Relaxed point defects in TeB2O6 (R-3)

Each is one defect in a periodic cell, named by the atoms that it adds and removes. Nearby atoms may have rearranged, and its site needn't be the most stable one. Unless it was free, the lattice is the bulk crystal's, which may come from another functional.

One O vacancy (B22O65Te11), relaxed in r2SCAN:
98
Lattice="-2.3734 -1.3703 10.7163 -9.4934 2.7405 -5.3582 4.7467 -8.2215 -16.0745" pbc="T T T"
O -0.828 -6.564 -17.649
O -3.404 -5.723 -17.569
B -4.779 -5.516 -17.617
O -5.306 -4.289 -17.542
O -1.59 -5.768 -14.581
B -2.426 -6.879 -14.529
B 2.384 -6.866 -14.528
O -3.778 -6.686 -14.523
O 0.975 -6.731 -14.509
O -6.287 -5.721 -14.522
O -4.192 -4.004 -14.499
O -6.085 -2.551 -14.549
Te -0.082 -5.582 -13.461
Te -4.75 -5.465 -13.403
O -0.557 -6.994 -12.287
O -3.199 -5.209 -12.305
O -5.752 -4.279 -12.289
O -0.996 -4.338 -12.31
B -2.363 -4.124 -12.319
O 1.482 -5.211 -12.187
O -6.542 -2.598 -9.254
O 0.525 -6.743 -9.172
O -1.36 -5.292 -9.163
O 0.858 -4.394 -9.199
O -1.854 -2.647 -9.194
B -7.066 -1.379 -9.163
O -4.288 -6.708 -9.106
B -0.003 -5.472 -9.141
O -3.93 -4.373 -9.126
B -4.824 -5.427 -9.023
O -6.163 -5.235 -8.972
Te 0.002 -8.206 -8.053
Te -2.383 -4.096 -8.047
Te -7.208 -3.998 -7.887
O 1.547 -7.944 -6.952
B -2.37 -6.843 -6.962
B 2.376 -6.849 -6.958
O 1.843 -5.584 -6.965
O -0.806 -3.856 -6.968
B 0.01 -2.756 -6.985
O -1.004 -7.028 -6.936
O -2.88 -5.57 -6.917
B -4.692 -2.753 -6.91
O -3.305 -2.848 -6.933
O -5.267 -1.477 -6.93
O -7.931 0.31 -6.915
O -5.459 -3.843 -6.828
O 0.799 -7.173 -3.868
B -7.097 -4.11 -3.78
O -3.695 -3.94 -3.79
O -6.256 -3.022 -3.799
O -8.951 -1.275 -3.808
O -4.217 -1.262 -3.793
B -9.492 -0.006 -3.777
B -4.754 0.011 -3.765
O -6.11 0.2 -3.783
O -8.66 1.082 -3.793
O -1.792 -5.398 -3.676
B -2.346 -4.134 -3.725
O 1.024 -3.975 -3.692
O -1.491 -3.055 -3.74
Te -9.478 -2.743 -2.7
Te -4.726 -2.737 -2.686
Te 0.073 -2.658 -2.718
Te -7.14 1.389 -2.661
O -5.228 -4.217 -1.57
O -7.933 -2.481 -1.595
O -3.165 -2.466 -1.59
O -5.735 -1.567 -1.564
O -0.974 -1.524 -1.598
B -7.102 -1.385 -1.603
B -2.349 -1.361 -1.617
O -7.626 -0.122 -1.571
O -2.88 -0.102 -1.59
B -0.57 -5.353 -1.416
O -0.37 -4.114 -1.347
O -6.118 -2.558 1.528
O -1.361 -2.589 1.531
O -1.872 0.062 1.528
B -4.754 -2.749 1.567
O -3.918 -1.661 1.556
O -8.683 -1.588 1.567
O -6.607 0.101 1.559
Te -7.128 -1.394 2.663
Te -2.366 -1.389 2.655
O -0.996 -4.297 3.771
O -2.905 -2.868 3.756
O -0.839 -1.169 3.77
O -5.584 -1.124 3.771
O -8.104 -0.164 3.793
O -3.391 -0.2 3.783
B -9.454 0.03 3.773
B -4.747 -0.046 3.755
O -10.013 1.284 3.778
O -1.822 -2.601 6.854
B -2.37 -1.326 6.905
O -3.73 -1.181 6.9
O -6.278 -0.277 6.913
